Relaxed surfaces of Cu2SiSe3 (Cc)

Miller indices refer to the conventional cell with roughly a = 6.7 Å, b = 11.7 Å, c = 6.7 Å, beta = 108.5°. A slab's termination, or an adsorbate's site, needn't be the most stable one. Unless it was free, the lattice is the bulk crystal's, which may come from another functional.

A (110) slab (16 Cu, 24 Se and 8 Si atoms), relaxed in r2SCAN with the first 18 atoms held:
48
Lattice="6.7473 0 0 -2.0957 13.1968 0 0 0 25.2834" pbc="T T F"
Si 6.021 1.056 10.666
Si 4.973 7.655 10.666
Se 4.85 5.364 11.404
Se 3.802 11.962 11.404
Cu 0.349 4.502 11.657
Cu -0.699 11.1 11.657
Se 0.307 2.21 12.313
Se -0.74 8.808 12.313
Cu 2.558 1.48 12.642
Cu 1.51 8.079 12.642
Se 1.54 5.775 13.306
Se 0.492 12.373 13.306
Cu 3.802 5.06 13.608
Cu 2.754 11.659 13.608
Se 3.791 2.75 14.25
Se 2.743 9.349 14.25
Cu 6.066 2.027 14.496
Cu 5.018 8.625 14.496
Se 4.674 4.177 7.595
Se 3.539 10.405 7.602
Cu 4.268 12.47 7.975
Cu -0.038 3.613 8.488
Se -0.824 7.64 8.64
Cu -1.079 9.994 8.573
Se 0.416 1.249 8.68
Cu 1.251 7.071 9.543
Cu 2.443 0.466 9.563
Si 3.833 4.156 9.598
Se 1.626 4.776 9.592
Se 0.536 11.363 9.554
Si 2.71 10.662 9.696
Se 3.851 1.937 10.613
Se 2.743 8.472 10.63
Se 5.089 6.346 15.194
Se 4.027 12.946 15.196
Si 0.491 5.579 15.305
Si -0.527 12.338 15.313
Se -0.481 10.03 15.946
Se 0.478 3.392 16.128
Si 2.759 2.695 16.281
Si 1.729 9.103 16.272
Cu 3.565 5.572 16.796
Cu 2.554 12.188 16.84
Se 2.606 0.354 16.971
Se 1.546 6.871 16.988
Cu 4.458 10.052 17.285
Se 3.732 3.598 18.015
Se 2.402 10.208 18.151

A (010) slab (8 Cu, 12 Se and 4 Si atoms), relaxed in r2SCAN with the first 8 atoms held:
24
Lattice="6.6764 0 0 -2.1179 6.3365 0 0 0 24.0229" pbc="T T F"
Se 3.324 2.396 11.017
Si 5.495 3.023 11.016
Cu 1.225 6.335 10.994
Se -1.06 5.429 11.089
Se -0.001 2.261 12.934
Cu 2.284 3.167 13.029
Se 2.265 5.564 13.006
Si 4.436 6.192 13.007
Se 3.369 2.331 6.789
Se -1.092 5.765 6.982
Cu 5.162 3.574 7.74
Si 2.884 0.384 7.791
Cu 2.296 2.827 8.844
Se 2.178 5.42 8.97
Cu 4.439 6.235 9.05
Se -0.07 2.345 9.178
Se -1.129 5.513 14.845
Cu 5.498 3.067 14.973
Se 3.237 2.252 15.053
Cu 1.237 5.995 15.179
Si 1.825 3.553 16.232
Cu 6.221 0.406 16.283
Se -0.033 2.596 17.041
Se 2.31 5.5 17.234

A (110) slab (8 Cu, 12 Se and 4 Si atoms), relaxed in r2SCAN with the first 8 atoms held:
24
Lattice="6.6811 0 0 1.0582 6.6638 0 0 0 24.6194" pbc="T T F"
Se 3.202 1.976 10.74
Cu 4.406 4.059 10.993
Se 6.663 3.659 11.649
Cu 1.056 5.767 11.978
Se 3.335 5.435 12.642
Cu 3.338 0.893 12.944
Se 5.618 0.52 13.586
Cu 6.689 2.654 13.832
Se 4.358 1.711 7.029
Se 1.154 3.437 7.979
Cu 5.487 3.511 7.98
Se 4.372 5.347 8.923
Cu 2.046 5.394 8.898
Si 4.284 0.752 8.959
Se 6.485 0.425 9.954
Si 0.989 2.477 9.97
Se 2.272 2.371 14.569
Si 3.256 4.428 14.622
Se 5.52 4.115 15.311
Si 6.75 6.189 15.62
Cu 2.878 0.862 16.217
Se 2.264 5.675 16.348
Cu 5.17 2.322 16.629
Se 4.754 0.322 17.551

A (13-3) slab (24 Cu, 36 Se and 12 Si atoms), relaxed in r2SCAN with the first 24 atoms held:
72
Lattice="11.6049 0 0 3.8517 11.0478 0 0 0 23.9935" pbc="T T F"
Se 9.194 2.173 10.94
Cu 7.315 0.678 11.029
Cu 11.087 0.718 10.991
Se 5.362 2.071 10.985
Cu 11.119 6.185 11.031
Cu 3.382 6.281 10.974
Se 5.415 7.561 11.035
Se 9.205 7.619 10.968
Si 3.489 0.812 11.101
Se 1.502 2.116 11.119
Si 7.331 6.361 11.083
Se 13.042 7.718 11.065
Cu 9.226 3.517 12.909
Se 3.444 4.855 12.903
Cu 9.177 9.002 12.926
Se 15.057 10.355 12.92
Se 7.284 10.458 12.874
Cu 5.358 3.422 12.966
Si 1.57 3.598 13.018
Se 11.258 4.798 12.97
Se 7.281 4.955 12.999
Cu 5.406 8.962 12.964
Si 13.184 9.096 13.036
Se 11.197 10.401 13.054
Se 9.152 7.9 6.487
Se 5.23 1.99 6.757
Se 1.449 2.052 6.803
Se 5.442 7.39 6.847
Se 9.072 2.393 7.156
Se 13.1 7.606 7.425
Cu 10.393 6.383 7.61
Cu 7.648 6.636 7.686
Cu 7.164 1.145 7.82
Cu 11.063 1.262 7.782
Si 3.339 1.511 7.854
Si 3.607 6.825 7.969
Cu 9.316 8.442 8.74
Cu 5.065 3.1 8.85
Cu 1.537 3.219 8.874
Cu 5.006 8.575 8.877
Se 3.403 4.864 9.039
Si 9.265 3.5 9.096
Se 11.18 4.768 9.069
Si 13.033 9.149 9.136
Se 11.05 10.225 9.113
Se 14.979 10.332 9.064
Se 7.279 4.856 9.234
Se 7.155 10.618 9.157
Se 9.245 2.078 14.834
Se 9.462 7.469 14.821
Se 5.415 1.906 14.868
Se 1.511 2.238 14.899
Se 13.145 7.801 14.889
Cu 11.122 0.596 14.971
Si 7.404 0.755 15.046
Cu 2.892 5.853 15.014
Si 7.485 6.352 14.982
Se 5.536 7.72 14.999
Cu 3.552 0.283 15.097
Cu 11.456 5.892 15.112
Cu 5.319 3.894 16.107
Si 13.046 4.254 16.135
Si 5.815 9.747 16.118
Cu 9.295 3.942 16.245
Cu 9.427 9.332 16.207
Cu 13.498 9.77 16.211
Se 7.28 5.059 16.78
Se 11.359 10.564 16.901
Se 3.933 10.544 17.027
Se 3.393 4.817 17.096
Se 11.21 4.817 17.264
Se 7.612 10.356 17.263

A (021) slab (12 Cu, 18 Se and 6 Si atoms), relaxed in r2SCAN with the first 12 atoms held:
36
Lattice="6.6764 0 0 1.2202 8.6333 0 0 0 26.3656" pbc="T T F"
Cu 4.402 0.966 11.374
Se 1.058 3.943 11.486
Cu 3.343 4.673 12.032
Se 6.638 7.651 12.312
Cu 2.228 8.331 12.732
Se 4.383 2.741 12.985
Si 6.554 3.2 13.412
Se 3.324 6.417 13.678
Si 5.495 6.877 14.103
Se 1.021 1.474 14.322
Cu 3.287 1.947 14.966
Se 6.676 5.015 14.992
Se 4.328 7.881 7.116
Se 1.99 2.615 7.837
Cu 1.427 4.721 8.331
Cu 6.191 8.559 8.269
Se 1.149 6.915 8.646
Cu 3.775 3.645 8.957
Si 3.379 7.323 9.001
Se 5.392 1.89 9.396
Si 0.931 2.196 9.78
Se 4.406 5.557 10.077
Cu 6.741 5.938 10.539
Se 2.1 0.396 10.759
Cu 2.253 5.572 15.642
Se 5.686 8.513 15.825
Cu 0.444 1.106 16.588
Se 3.508 3.784 16.552
Se 2.368 7.493 17.092
Cu 5.856 4.479 17.198
Si 2.241 2.331 17.645
Si 4.53 7.801 17.77
Cu 7.401 6.55 18.294
Se 6.835 2.655 18.366
Se 5.31 6.049 18.955
Se 3.458 1.031 19.073
